Relaxed crystal structures

CsFeO2 (P63mc), relaxed in r2SCAN+U:
{"group": "P6_3mc", "cell": {"a": 5.989, "c": 10.381}, "sites": [["Cs", "2a", 0, 0, 0.05], ["Cs", "2b", "1/3", "2/3", 0.7333], ["Fe", "2b", "1/3", "2/3", 0.0479], ["Fe", "2b", "1/3", "2/3", 0.4078], ["O", "2b", "1/3", "2/3", 0.2277], ["O", "6c", 0.5005, 0.4995, -0.0205]]}
